Relaxed surfaces of YMn7O12 (Im-3)

Miller indices refer to the conventional cell with roughly a = 7.4 Å. A slab's termination, or an adsorbate's site, needn't be the most stable one. Unless it was free, the lattice is the bulk crystal's, which may come from another functional.

A (110) slab (14 Mn, 24 O and 2 Y atoms, net moment 56 μB), relaxed in r2SCAN with the first 16 atoms held:
40
Lattice="6.4115 0 0 -2.1372 6.0448 0 0 0 25.0827" pbc="T T F"
O 1.576 3.419 11.064
Mn 1.069 1.511 11.176
Mn 4.274 1.511 11.176
Mn 0 4.534 11.176
Mn 3.206 4.534 11.176
O -1.576 5.648 11.289
O -0.561 1.971 12.198
O 2.229 5.917 12.198
O 2.045 1.318 12.885
O 3.713 3.677 12.885
O -0.092 4.598 13.107
Y 0 0 13.794
Mn 3.206 0 13.794
Mn -1.069 3.022 13.794
Mn 2.137 3.022 13.794
O 4.366 1.446 14.481
O 1.657 0.664 7.744
O 4.201 4.261 7.744
O 4.083 1.646 7.974
Mn 3.211 0.019 8.517
Mn 5.326 3.011 8.517
Mn -2.078 6.003 8.485
Y 2.332 2.885 8.736
O 0.221 4.377 9.079
O 0.068 1.711 9.371
O 2.684 5.41 9.371
O 2.675 1.052 10.252
O 4.174 3.172 10.252
O 0.536 2.401 14.604
O 2.19 4.739 14.604
O 2 0.161 15.361
O 4.789 4.105 15.361
Mn 0.037 4.507 16.336
O 5.981 0.305 16.358
Mn 1.073 1.588 16.435
Mn 3.135 4.503 16.435
Mn 4.375 1.44 16.52
O 2.749 2.589 16.621
O -0.1 2.828 17.167
O 1.575 5.196 17.167

A (211) slab (28 Mn, 48 O and 4 Y atoms, net moment 112 μB), relaxed in r2SCAN with the first 32 atoms held:
80
Lattice="6.4115 0 0 0 10.47 0 0 0 28.1722" pbc="T T F"
O 2.698 8.874 11.852
O 2.045 6.144 12.119
O 4.366 4.548 12.247
Mn 1.069 2.617 12.312
Mn 4.274 2.617 12.312
Mn 1.069 7.852 12.312
Mn 4.274 7.852 12.312
O 4.183 0.687 12.376
O 0.092 9.561 12.504
O 5.85 6.831 12.772
O 0.561 4.326 13.168
O 2.698 2.505 13.426
O 0.092 1.596 13.695
Y 2.137 0 13.823
Mn 5.343 0 13.823
Mn 2.137 5.235 13.823
Mn 5.343 5.235 13.823
O 4.183 8.874 13.951
O 1.576 7.965 14.22
O 3.713 6.144 14.477
O 4.835 3.639 14.874
O 4.183 0.909 15.141
Mn 0 2.617 15.334
Mn 3.206 2.617 15.334
Mn 0 7.852 15.334
Mn 3.206 7.852 15.334
O 0.092 9.783 15.269
O 6.32 5.922 15.399
O 2.229 4.326 15.527
O 1.576 1.596 15.794
O 2.698 9.561 16.191
O 4.835 7.74 16.448
O 1.989 1.397 7.764
O 5.957 9.138 7.876
O 5.619 1.299 8.002
Y 3.898 10.395 8.044
Mn 0.669 0.129 8.101
O 3.619 8.085 8.219
O 0.465 3.619 8.886
Mn 5.236 2.791 9.132
Mn 2.039 2.688 9.185
Mn 5.209 7.97 9.209
O 1.956 9.722 9.221
Mn 2.1 7.759 9.263
O 2.151 5.889 9.435
O 4.597 4.503 9.613
O 3.635 1.77 9.67
O 4.666 9.801 10.098
O 0.414 7.548 10.155
Y 0.221 5.205 10.606
O 4.321 6.93 10.636
Mn 3.312 5.266 10.735
Mn 3.079 0.068 10.819
O 2.112 3.701 10.87
Mn 6.116 0.339 11.017
O 5.862 2.503 11.22
O 1.577 0.948 11.498
O 2.32 6.797 16.692
Mn 1.132 5.296 16.794
Mn 1.029 0.035 16.932
Mn 4.188 0.069 16.94
O 6.382 3.743 16.9
Y 4.361 5.356 16.924
O 3.764 2.615 17.297
O 5.822 0.971 17.405
O 0.676 8.885 17.915
O 2.293 4.552 18.148
O 2.078 0.764 18.227
Mn 2.078 2.612 18.223
O 6.375 6.166 18.176
Mn 2.54 8.211 18.242
Mn 5.389 2.586 18.344
Mn 5.473 7.953 18.381
O 4.244 9.393 18.442
O 3.915 6.855 18.905
O 4.805 4.243 19.2
O 0.576 2.849 19.373
Mn 0.227 4.79 19.569
Mn 3.219 5.268 19.813
O 1.564 5.436 20.588

A (321) slab (42 Mn, 72 O and 6 Y atoms, net moment 168 μB), relaxed in r2SCAN with the first 51 atoms held:
120
Lattice="6.4115 0 0 -2.1372 15.9931 0 0 0 29.1516" pbc="T T F"
O 3.713 0.053 12.042
O 2.229 10.731 11.959
O 2.698 13.511 11.958
O 4.366 2.784 12.296
O 2.045 4.375 12.471
Mn 2.137 6.283 12.773
Mn 5.343 6.283 12.773
Mn 1.069 14.28 12.773
Mn 4.274 14.28 12.773
O 2.229 8.191 13.074
O -0.092 9.782 13.25
O 0.561 12.513 13.503
O 2.045 1.835 13.586
O -0.561 15.048 13.587
O 5.85 0.892 13.678
Y 0 3.427 13.762
Mn 3.206 3.427 13.762
O 0.561 5.962 13.846
Mn -1.069 11.424 13.762
Mn 2.137 11.424 13.762
O 4.366 5.019 13.938
O 4.835 7.799 13.937
O 3.713 10.334 14.021
O 4.366 13.065 14.274
O 2.045 14.657 14.45
Mn 1.069 0.571 14.751
Mn 4.274 0.571 14.751
Mn 0 8.568 14.751
Mn 3.206 8.568 14.751
O 4.366 2.479 15.052
O 2.045 4.071 15.228
O 2.698 6.802 15.482
O 1.576 9.337 15.566
O 2.045 12.117 15.565
Mn 1.069 5.712 15.741
Mn 4.274 5.712 15.741
O -0.561 11.173 15.657
Y 0 13.708 15.741
Mn 3.206 13.708 15.741
O 2.698 0.25 15.824
O 0.561 2.087 15.915
O 4.366 15.3 15.917
O -0.561 4.622 15.999
O 0.092 7.353 16.253
O 4.183 8.945 16.429
Mn 2.137 2.856 16.73
Mn 5.343 2.856 16.73
Mn 1.069 10.852 16.73
Mn 4.274 10.852 16.73
O 4.366 12.76 17.031
O 2.045 14.352 17.207
O 3.793 3.18 7.697
O 1.445 2.045 7.832
Y 1.749 4.367 8.08
O -0.164 5.894 8.084
Mn 4.927 4.585 8.166
O 3.464 5.743 8.312
O 4.105 15.701 8.618
Mn -0.116 1.576 8.776
Mn 3.042 1.759 8.774
O -0.195 3.519 9.085
O 4.736 7.879 9.595
O 4.657 1.3 9.724
Mn -0.108 6.899 9.718
Mn 3.094 7.021 9.685
O 4.045 13.336 9.651
O 2.262 0.293 9.834
O 1.619 12.38 9.768
Mn -1.141 14.788 9.756
O 2.479 3.392 9.997
O 1.491 5.902 10.027
Y 2.306 14.808 9.994
O 2.461 8.612 10.472
O 0.044 10.033 10.561
Mn 0.064 11.926 10.713
Mn 3.17 12.004 10.706
Mn 0.911 4.041 10.827
O -0.004 13.858 11.011
Mn 3.938 4.282 11.054
O 4.153 15.583 11.356
O 0.491 2.233 11.521
O -0.58 4.804 11.642
O -0.023 7.608 11.555
Y 4.513 9.129 11.593
O 4.785 11.543 11.648
Mn 2.049 1.056 11.743
O 3.721 6.38 11.688
Mn 1.18 9.161 11.717
Mn 5.274 1.195 11.777
O 4.934 1.086 17.432
O 3.714 3.705 17.397
O 4.244 6.523 17.484
O 1.63 5.354 17.648
Mn 3.297 0.075 17.724
Mn 0.307 0.222 17.747
Mn -1.004 8.06 17.675
O 2.697 10.522 17.722
Y 2.233 8.075 17.803
O 0.166 9.561 17.86
O 2.095 1.471 18.04
O 0.566 12.355 17.993
O -0.394 14.862 18.062
O -0.079 3.334 18.19
Mn -0.062 5.135 18.547
Mn 3.254 5.088 18.661
Mn 2.263 13.116 18.686
Mn -1.121 13.191 18.781
O 0.15 7.071 18.858
O 4.251 8.656 19.186
O 3.748 14.004 19.32
Mn 0.443 10.665 19.592
O -1.422 11.424 19.584
O 4.847 5.152 19.722
Mn 3.375 10.375 19.743
O 2.673 6.568 19.819
O 1.79 9.207 20.006
O 2.153 11.793 20.04
Mn 4.51 7.021 20.288
Mn 1.088 7.468 20.614
O -0.564 7.453 21.416

A (310) slab (35 Mn, 60 O and 5 Y atoms, net moment 140 μB), relaxed in r2SCAN with the first 36 atoms held:
100
Lattice="7.4034 0 0 -3.7017 11.7058 0 0 0 27.8201" pbc="T T F"
O 0 0.207 12.233
O 3.702 4.076 12.331
O -1.444 8.145 12.332
O 1.444 8.145 12.332
O 2.416 1.627 12.539
O 4.987 1.627 12.539
Mn 1.851 3.512 12.739
Mn 5.553 3.512 12.739
Mn 0 9.365 12.739
Y 3.702 9.365 12.739
O -1.285 5.396 12.938
O 1.285 5.396 12.938
O 0 2.947 13.147
O -1.444 10.584 13.145
O 1.444 10.584 13.145
O 3.702 6.817 13.244
Mn 0 1.171 13.909
Mn 3.702 1.171 13.909
Mn -1.851 7.023 13.909
Mn 1.851 7.023 13.909
O 0 7.23 14.574
O 2.257 3.463 14.673
O 5.146 3.463 14.673
O 3.702 11.1 14.672
O -2.416 8.651 14.88
O 2.416 8.651 14.88
Y 0 4.682 15.08
Mn 3.702 4.682 15.08
Mn -1.851 10.535 15.08
Mn 1.851 10.535 15.08
O 2.416 0.714 15.28
O 4.987 0.714 15.28
O 2.257 5.902 15.486
O 5.146 5.902 15.486
O 0 9.971 15.488
O 0 2.134 15.586
O 2.168 5.818 7.766
O 5.236 5.818 7.766
Mn 3.702 6.946 8.065
Y 0 6.689 8.297
O -2.384 8.29 8.464
O 2.384 8.29 8.464
O 0 4.501 8.565
Mn 1.842 4.577 9.134
Mn 5.561 4.577 9.134
Mn 3.702 9.818 9.084
Mn 0 10.378 9.535
O 3.702 4.4 9.622
O 0 8.498 9.698
O 1.453 1.056 10.014
O 5.95 1.056 10.014
Mn 0 2.226 10.336
O -1.339 6.273 10.3
O 1.339 6.273 10.3
Mn -1.846 8.135 10.379
Mn 1.846 8.135 10.379
O -2.236 10.017 10.544
O 2.236 10.017 10.544
Y 3.702 2.329 10.687
O 1.454 3.484 10.684
O 5.95 3.484 10.684
O 3.702 7.738 10.811
O 3.702 0.001 10.863
Mn 1.808 0.017 11.511
Mn 5.595 0.017 11.511
Mn 3.702 5.842 11.474
Mn 0 5.834 11.611
Mn 1.881 2.339 16.233
Mn 5.522 2.339 16.233
Mn 3.702 8.221 16.298
Mn 0 8.174 16.397
O 3.702 2.522 16.91
O -2.31 10.44 16.879
O 2.31 10.44 16.879
O -1.266 4.006 17.136
O 1.266 4.006 17.136
O 0 6.362 17.147
Mn 3.702 11.693 17.32
Mn 1.918 5.846 17.493
Mn 5.485 5.846 17.493
O -2.303 7.75 17.534
O 2.303 7.75 17.534
O 1.404 1.232 17.656
O 5.999 1.232 17.656
Y 0 11.576 17.652
O 0 9.171 18.04
O 3.702 5.14 18.072
Mn 0 3.39 18.507
Mn -1.978 9.393 18.631
Mn 1.978 9.393 18.631
Mn 3.702 3.316 18.799
O 3.702 9.46 19.207
O -1.451 11.041 19.322
O 1.451 11.041 19.322
O 3.702 1.54 19.428
O 1.588 3.072 19.566
O 5.815 3.072 19.566
Mn 1.737 1.16 19.688
Mn 5.666 1.16 19.688
O 0 0.846 20.101
